Relaxed structures from a DFT study of SiCl3N(CH3)2 adsorbed on Si-terminated IrSi(011) (axes b < a < c)

They can include metastable forms and reference structures, such as a clean host or a free molecule. Learned potentials proposed many of the starting structures, and made any amorphous part.

A slab (C2Cl3H6Ir48NSi49), relaxed in rev-vdW-DF2 with the first 48 atoms held:
109
Lattice="13.176 0 0 -5.5698 11.9409 0 0 0 25" pbc="T T F"
Si 6.923 2.416 6
Si -0.296 2.818 6
Si 2.237 5.401 6
Si 8.194 5.803 6
Si -2.449 8.386 6
Si 3.507 8.788 6
Si 6.04 11.371 6
Si -1.179 11.774 6
Ir 0.398 0.6 6.788
Ir 4.62 2.107 6.788
Ir 8.888 3.585 6.788
Ir -0.066 5.092 6.788
Ir 4.201 6.571 6.788
Ir 8.423 8.078 6.788
Ir -0.485 9.556 6.788
Ir 3.737 11.063 6.788
Ir 6.696 0.194 7.05
Ir 10.963 1.672 7.05
Ir 2.009 3.179 7.05
Ir 6.277 4.657 7.05
Ir -2.677 6.164 7.05
Ir 1.59 7.643 7.05
Ir 5.812 9.15 7.05
Ir -3.096 10.628 7.05
Si 2.703 0.961 7.837
Si 8.66 1.364 7.837
Si 11.193 3.947 7.837
Si 3.973 4.349 7.837
Si 6.506 6.932 7.837
Si -0.713 7.334 7.837
Si 1.82 9.917 7.837
Si 7.777 10.319 7.837
Si 12.434 0.724 8.916
Si 5.215 1.126 8.916
Si 7.747 3.709 8.916
Si 0.528 4.111 8.916
Si 3.061 6.694 8.916
Si 9.018 7.096 8.916
Si -1.625 9.68 8.916
Si 4.331 10.082 8.916
Ir 10.131 0.415 9.704
Ir 1.222 1.894 9.704
Ir 5.444 3.401 9.704
Ir 9.712 4.879 9.704
Ir 0.758 6.386 9.704
Ir 5.025 7.864 9.704
Ir -3.929 9.371 9.704
Ir 0.339 10.849 9.704
Ir 7.525 1.506 9.911
Ir -1.374 2.98 9.916
Ir 2.84 4.491 9.905
Ir 7.114 5.964 9.913
Ir -1.847 7.476 9.913
Ir 2.428 8.948 9.913
Ir 6.64 10.46 9.912
Ir -2.259 11.929 9.904
Si 3.512 2.268 10.742
Si 9.507 2.653 10.746
Si -1.174 5.261 10.744
Si 4.821 5.638 10.743
Si 7.316 8.244 10.745
Si 0.135 8.623 10.747
Si 2.63 11.23 10.744
Si -4.547 11.609 10.737
Si 0.13 2.141 11.897
Si 6.148 2.511 11.884
Si 8.609 5.141 11.883
Si 1.459 5.492 11.879
Si 3.919 8.126 11.882
Si -3.22 8.484 11.885
Si -0.77 11.107 11.88
Si 5.258 11.466 11.881
Ir 6.853 0.299 12.588
Ir 10.991 1.86 12.6
Ir 2.168 3.276 12.568
Ir 6.304 4.847 12.596
Ir -2.514 6.269 12.596
Ir 1.615 7.829 12.6
Ir 5.97 9.254 12.598
Ir -3.075 10.832 12.59
Ir 4.193 1.347 12.806
Ir 8.384 2.896 12.809
Ir -0.48 4.335 12.81
Ir 3.695 5.88 12.804
Ir 8.014 7.329 12.81
Ir -0.989 8.865 12.812
Ir 3.322 10.315 12.809
Ir 7.501 11.852 12.784
Si 9.106 0.658 13.417
Si 4.417 3.639 13.391
Si 10.363 4.056 13.415
Si -0.263 6.621 13.419
Si 5.673 7.039 13.41
Si 8.222 9.617 13.386
Si 0.99 10.025 13.413
Si 1.874 1.064 13.544
H 1.468 3.357 15.339
H -0.402 1.786 15.407
H 13.056 0.043 15.648
N 1.639 1.268 15.669
Cl 4.608 0.352 16.024
C 0.184 1.047 15.971
C 1.98 2.683 16.043
H 3.061 2.849 15.951
Cl -3.527 10.165 16.463
Si 2.683 0.143 16.619
H 0.002 1.173 17.051
H 1.656 2.883 17.074
Cl 2.528 0.675 18.593

A slab (C2Cl3H6Ir48NSi49), relaxed in rev-vdW-DF2 with the first 48 atoms held:
109
Lattice="13.176 0 0 -5.5698 11.9409 0 0 0 25" pbc="T T F"
Si 6.923 2.416 6
Si -0.296 2.818 6
Si 2.237 5.401 6
Si 8.194 5.803 6
Si -2.449 8.386 6
Si 3.507 8.788 6
Si 6.04 11.371 6
Si -1.179 11.774 6
Ir 0.398 0.6 6.788
Ir 4.62 2.107 6.788
Ir 8.888 3.585 6.788
Ir -0.066 5.092 6.788
Ir 4.201 6.571 6.788
Ir 8.423 8.078 6.788
Ir -0.485 9.556 6.788
Ir 3.737 11.063 6.788
Ir 6.696 0.194 7.05
Ir 10.963 1.672 7.05
Ir 2.009 3.179 7.05
Ir 6.277 4.657 7.05
Ir -2.677 6.164 7.05
Ir 1.59 7.643 7.05
Ir 5.812 9.15 7.05
Ir -3.096 10.628 7.05
Si 2.703 0.961 7.837
Si 8.66 1.364 7.837
Si 11.193 3.947 7.837
Si 3.973 4.349 7.837
Si 6.506 6.932 7.837
Si -0.713 7.334 7.837
Si 1.82 9.917 7.837
Si 7.777 10.319 7.837
Si 12.434 0.724 8.916
Si 5.215 1.126 8.916
Si 7.747 3.709 8.916
Si 0.528 4.111 8.916
Si 3.061 6.694 8.916
Si 9.018 7.096 8.916
Si -1.625 9.68 8.916
Si 4.331 10.082 8.916
Ir 10.131 0.415 9.704
Ir 1.222 1.894 9.704
Ir 5.444 3.401 9.704
Ir 9.712 4.879 9.704
Ir 0.758 6.386 9.704
Ir 5.025 7.864 9.704
Ir -3.929 9.371 9.704
Ir 0.339 10.849 9.704
Ir 7.527 1.507 9.916
Ir -1.375 2.979 9.913
Ir 2.835 4.488 9.904
Ir 7.114 5.964 9.905
Ir -1.848 7.475 9.913
Ir 2.428 8.949 9.911
Ir 6.642 10.461 9.913
Ir -2.259 11.932 9.912
Si 3.512 2.279 10.737
Si 9.508 2.653 10.745
Si -1.174 5.26 10.747
Si 4.816 5.634 10.742
Si 7.316 8.244 10.743
Si 0.134 8.623 10.744
Si 2.63 11.23 10.746
Si -4.553 11.608 10.745
Si 0.119 2.162 11.885
Si 6.131 2.515 11.897
Si 8.605 5.136 11.879
Si 1.46 5.49 11.88
Si 3.922 8.125 11.884
Si -3.224 8.48 11.882
Si -0.763 11.104 11.88
Si 5.264 11.468 11.882
Ir 6.854 0.298 12.6
Ir 10.989 1.865 12.596
Ir 2.186 3.285 12.59
Ir 6.297 4.842 12.568
Ir -2.519 6.266 12.6
Ir 1.619 7.83 12.588
Ir 5.973 9.255 12.596
Ir -3.069 10.815 12.598
Ir 4.208 1.359 12.783
Ir 8.376 2.89 12.81
Ir -0.479 4.344 12.813
Ir 3.693 5.862 12.806
Ir 8.012 7.327 12.805
Ir -0.987 8.863 12.81
Ir 3.325 10.315 12.809
Ir 7.499 11.853 12.81
Si 9.11 0.658 13.415
Si 1.878 1.068 13.385
Si 10.357 4.053 13.418
Si -0.264 6.627 13.413
Si 5.676 7.033 13.391
Si 8.226 9.609 13.41
Si 0.991 10.023 13.417
Si 4.417 3.64 13.544
H 6.668 4.23 15.34
H 6.026 1.875 15.406
H 4.326 1.399 15.651
N 4.7 3.51 15.669
H 5.539 5.464 15.947
C 5.11 2.097 15.973
C 5.841 4.414 16.043
Cl 2.62 5.82 16.023
Cl 1.768 2.597 16.463
Si 3.24 3.985 16.618
H 5.303 1.985 17.052
H 6.158 4.205 17.074
Cl 3.787 4.071 18.593

A slab (C2Cl3H6Ir48NSi49), relaxed in rev-vdW-DF2 with the first 48 atoms held:
109
Lattice="13.176 0 0 -5.5698 11.9409 0 0 0 25" pbc="T T F"
Si 6.923 2.416 6
Si -0.296 2.818 6
Si 2.237 5.401 6
Si 8.194 5.803 6
Si -2.449 8.386 6
Si 3.507 8.788 6
Si 6.04 11.371 6
Si -1.179 11.774 6
Ir 0.398 0.6 6.788
Ir 4.62 2.107 6.788
Ir 8.888 3.585 6.788
Ir -0.066 5.092 6.788
Ir 4.201 6.571 6.788
Ir 8.423 8.078 6.788
Ir -0.485 9.556 6.788
Ir 3.737 11.063 6.788
Ir 6.696 0.194 7.05
Ir 10.963 1.672 7.05
Ir 2.009 3.179 7.05
Ir 6.277 4.657 7.05
Ir -2.677 6.164 7.05
Ir 1.59 7.643 7.05
Ir 5.812 9.15 7.05
Ir -3.096 10.628 7.05
Si 2.703 0.961 7.837
Si 8.66 1.364 7.837
Si 11.193 3.947 7.837
Si 3.973 4.349 7.837
Si 6.506 6.932 7.837
Si -0.713 7.334 7.837
Si 1.82 9.917 7.837
Si 7.777 10.319 7.837
Si 12.434 0.724 8.916
Si 5.215 1.126 8.916
Si 7.747 3.709 8.916
Si 0.528 4.111 8.916
Si 3.061 6.694 8.916
Si 9.018 7.096 8.916
Si -1.625 9.68 8.916
Si 4.331 10.082 8.916
Ir 10.131 0.415 9.704
Ir 1.222 1.894 9.704
Ir 5.444 3.401 9.704
Ir 9.712 4.879 9.704
Ir 0.758 6.386 9.704
Ir 5.025 7.864 9.704
Ir -3.929 9.371 9.704
Ir 0.339 10.849 9.704
Ir 7.525 1.504 9.917
Ir -1.374 2.979 9.912
Ir 2.833 4.487 9.909
Ir 7.115 5.964 9.902
Ir -1.849 7.474 9.913
Ir 2.428 8.948 9.911
Ir 6.642 10.46 9.912
Ir -2.257 11.936 9.916
Si 3.51 2.282 10.742
Si 9.51 2.652 10.737
Si -1.174 5.259 10.747
Si 4.818 5.631 10.736
Si 7.317 8.244 10.741
Si 0.133 8.623 10.742
Si 2.629 11.229 10.748
Si -4.552 11.608 10.743
Si 0.119 2.156 11.883
Si 6.127 2.507 11.896
Si 8.604 5.132 11.877
Si 1.455 5.48 11.88
Si 3.915 8.122 11.883
Si -3.226 8.478 11.883
Si -0.764 11.102 11.882
Si 5.26 11.459 11.881
Ir 6.853 0.294 12.608
Ir 10.987 1.858 12.588
Ir 2.182 3.275 12.605
Ir 6.295 4.838 12.562
Ir -2.521 6.262 12.598
Ir 1.614 7.823 12.583
Ir 5.97 9.246 12.593
Ir -3.072 10.814 12.597
Ir 4.211 1.353 12.786
Ir 8.377 2.885 12.795
Ir -0.482 4.338 12.812
Ir 3.688 5.854 12.797
Ir 8.011 7.321 12.802
Ir -0.99 8.86 12.806
Ir 3.322 10.308 12.81
Ir 7.493 11.845 12.8
Si 9.11 0.652 13.413
Si 1.863 1.066 13.396
Si 10.353 4.047 13.414
Si -0.269 6.623 13.412
Si 5.674 7.019 13.368
Si 8.222 9.605 13.41
Si 0.988 10.017 13.418
Si 4.423 3.64 13.547
H 6.323 2.142 15.304
H 4.077 1.435 15.474
H 6.784 3.858 15.455
N 4.696 3.445 15.669
C 6.138 3.071 15.865
H 2.785 2.542 16.02
C 3.849 2.293 16.127
Cl 2.439 5.57 16.061
Cl 5.694 6.347 16.471
Si 4.262 4.908 16.63
H 6.347 2.908 16.934
H 4.083 2.04 17.17
Cl 4.203 4.379 18.611

A slab (C2Cl3H6Ir48NSi49), relaxed in rev-vdW-DF2 with the first 48 atoms held:
109
Lattice="13.176 0 0 -5.5698 11.9409 0 0 0 25" pbc="T T F"
Si 6.923 2.416 6
Si -0.296 2.818 6
Si 2.237 5.401 6
Si 8.194 5.803 6
Si -2.449 8.386 6
Si 3.507 8.788 6
Si 6.04 11.371 6
Si -1.179 11.774 6
Ir 0.398 0.6 6.788
Ir 4.62 2.107 6.788
Ir 8.888 3.585 6.788
Ir -0.066 5.092 6.788
Ir 4.201 6.571 6.788
Ir 8.423 8.078 6.788
Ir -0.485 9.556 6.788
Ir 3.737 11.063 6.788
Ir 6.696 0.194 7.05
Ir 10.963 1.672 7.05
Ir 2.009 3.179 7.05
Ir 6.277 4.657 7.05
Ir -2.677 6.164 7.05
Ir 1.59 7.643 7.05
Ir 5.812 9.15 7.05
Ir -3.096 10.628 7.05
Si 2.703 0.961 7.837
Si 8.66 1.364 7.837
Si 11.193 3.947 7.837
Si 3.973 4.349 7.837
Si 6.506 6.932 7.837
Si -0.713 7.334 7.837
Si 1.82 9.917 7.837
Si 7.777 10.319 7.837
Si 12.434 0.724 8.916
Si 5.215 1.126 8.916
Si 7.747 3.709 8.916
Si 0.528 4.111 8.916
Si 3.061 6.694 8.916
Si 9.018 7.096 8.916
Si -1.625 9.68 8.916
Si 4.331 10.082 8.916
Ir 10.131 0.415 9.704
Ir 1.222 1.894 9.704
Ir 5.444 3.401 9.704
Ir 9.712 4.879 9.704
Ir 0.758 6.386 9.704
Ir 5.025 7.864 9.704
Ir -3.929 9.371 9.704
Ir 0.339 10.849 9.704
Ir 7.525 1.505 9.913
Ir -1.375 2.978 9.911
Ir 2.839 4.491 9.913
Ir 7.114 5.962 9.912
Ir -1.846 7.477 9.916
Ir 2.428 8.949 9.913
Ir 6.638 10.458 9.904
Ir -2.259 11.935 9.905
Si 3.513 2.274 10.743
Si 9.507 2.653 10.744
Si -1.173 5.26 10.746
Si 4.82 5.637 10.745
Si 7.315 8.25 10.736
Si 0.135 8.623 10.745
Si 2.629 11.23 10.747
Si -4.557 11.604 10.742
Si 0.118 2.155 11.884
Si 6.149 2.509 11.882
Si 8.61 5.134 11.88
Si 1.461 5.497 11.883
Si 3.921 8.132 11.885
Si -3.243 8.486 11.897
Si -0.769 11.106 11.879
Si 5.263 11.46 11.88
Ir 6.854 0.295 12.6
Ir 10.991 1.859 12.588
Ir 2.169 3.284 12.596
Ir 6.304 4.844 12.598
Ir -2.519 6.269 12.6
Ir 1.615 7.835 12.596
Ir 5.988 9.255 12.589
Ir -3.076 10.812 12.569
Ir 4.208 1.356 12.804
Ir 8.385 2.893 12.809
Ir -0.478 4.344 12.809
Ir 3.695 5.883 12.809
Ir 8.011 7.33 12.783
Ir -0.997 8.861 12.81
Ir 3.324 10.314 12.812
Ir 7.496 11.832 12.806
Si 9.109 0.657 13.413
Si 1.872 1.062 13.391
Si 4.423 3.639 13.41
Si 10.364 4.053 13.417
Si -0.264 6.628 13.415
Si 5.68 7.038 13.385
Si 0.983 10.024 13.418
Si 8.218 9.61 13.544
H -2.707 10.183 15.344
H -3.37 7.832 15.413
H 8.102 7.372 15.654
N 8.494 9.48 15.67
H -3.828 11.427 15.949
C 8.891 8.063 15.976
C -3.534 10.374 16.045
Cl 6.429 11.806 16.018
Cl 5.554 8.589 16.459
Si 7.035 9.967 16.616
H 9.079 7.952 17.056
H -3.221 10.164 17.078
Cl 7.58 10.05 18.591

A slab (C2Cl3H6Ir48NSi49), relaxed in rev-vdW-DF2 with the first 48 atoms held:
109
Lattice="13.176 0 0 -5.5698 11.9409 0 0 0 25" pbc="T T F"
Si 6.923 2.416 6
Si -0.296 2.818 6
Si 2.237 5.401 6
Si 8.194 5.803 6
Si -2.449 8.386 6
Si 3.507 8.788 6
Si 6.04 11.371 6
Si -1.179 11.774 6
Ir 0.398 0.6 6.788
Ir 4.62 2.107 6.788
Ir 8.888 3.585 6.788
Ir -0.066 5.092 6.788
Ir 4.201 6.571 6.788
Ir 8.423 8.078 6.788
Ir -0.485 9.556 6.788
Ir 3.737 11.063 6.788
Ir 6.696 0.194 7.05
Ir 10.963 1.672 7.05
Ir 2.009 3.179 7.05
Ir 6.277 4.657 7.05
Ir -2.677 6.164 7.05
Ir 1.59 7.643 7.05
Ir 5.812 9.15 7.05
Ir -3.096 10.628 7.05
Si 2.703 0.961 7.837
Si 8.66 1.364 7.837
Si 11.193 3.947 7.837
Si 3.973 4.349 7.837
Si 6.506 6.932 7.837
Si -0.713 7.334 7.837
Si 1.82 9.917 7.837
Si 7.777 10.319 7.837
Si 12.434 0.724 8.916
Si 5.215 1.126 8.916
Si 7.747 3.709 8.916
Si 0.528 4.111 8.916
Si 3.061 6.694 8.916
Si 9.018 7.096 8.916
Si -1.625 9.68 8.916
Si 4.331 10.082 8.916
Ir 10.131 0.415 9.704
Ir 1.222 1.894 9.704
Ir 5.444 3.401 9.704
Ir 9.712 4.879 9.704
Ir 0.758 6.386 9.704
Ir 5.025 7.864 9.704
Ir -3.929 9.371 9.704
Ir 0.339 10.849 9.704
Ir 7.525 1.507 9.91
Ir -1.377 2.979 9.915
Ir 2.837 4.489 9.911
Ir 7.116 5.964 9.907
Ir -1.849 7.476 9.912
Ir 2.427 8.946 9.912
Ir 6.642 10.46 9.912
Ir -2.26 11.933 9.912
Si 9.504 2.654 10.745
Si -1.177 5.261 10.745
Si 4.829 5.626 10.736
Si 7.317 8.245 10.743
Si 0.131 8.624 10.746
Si 2.631 11.23 10.736
Si -4.555 11.61 10.742
Si 3.521 2.272 10.754
Si 0.11 2.158 11.88
Si 6.124 2.521 11.899
Si 8.598 5.139 11.881
Si 1.449 5.486 11.878
Si 3.915 8.124 11.88
Si -3.227 8.481 11.882
Si -0.772 11.113 11.88
Si 5.262 11.465 11.878
Ir 6.855 0.298 12.573
Ir 10.983 1.863 12.597
Ir 2.174 3.277 12.587
Ir 6.29 4.843 12.589
Ir -2.522 6.267 12.597
Ir 1.612 7.826 12.591
Ir 5.968 9.253 12.593
Ir -3.073 10.822 12.592
Ir 4.214 1.374 12.821
Ir 8.372 2.892 12.807
Ir -0.485 4.343 12.81
Ir 3.677 5.86 12.782
Ir 8.01 7.33 12.806
Ir -0.993 8.868 12.811
Ir 3.319 10.311 12.801
Ir 7.491 11.848 12.804
Si 9.109 0.65 13.4
Si 1.86 1.071 13.392
Si 10.354 4.053 13.414
Si -0.27 6.627 13.415
Si 5.666 7.031 13.376
Si 8.222 9.611 13.412
Si 0.989 10.025 13.407
Si 4.407 3.656 13.564
H 2.352 4.422 15.524
N 4.338 3.705 15.723
H 4.289 5.816 15.71
H 5.931 5.125 15.828
H 2.461 2.68 15.854
Cl 4.488 0.557 16.002
Cl 7.207 2.551 16.056
C 2.887 3.658 16.106
C 4.894 5.023 16.172
Si 5.245 2.367 16.517
H 2.779 3.855 17.183
H 4.837 5.106 17.268
Cl 5.017 2.582 18.546
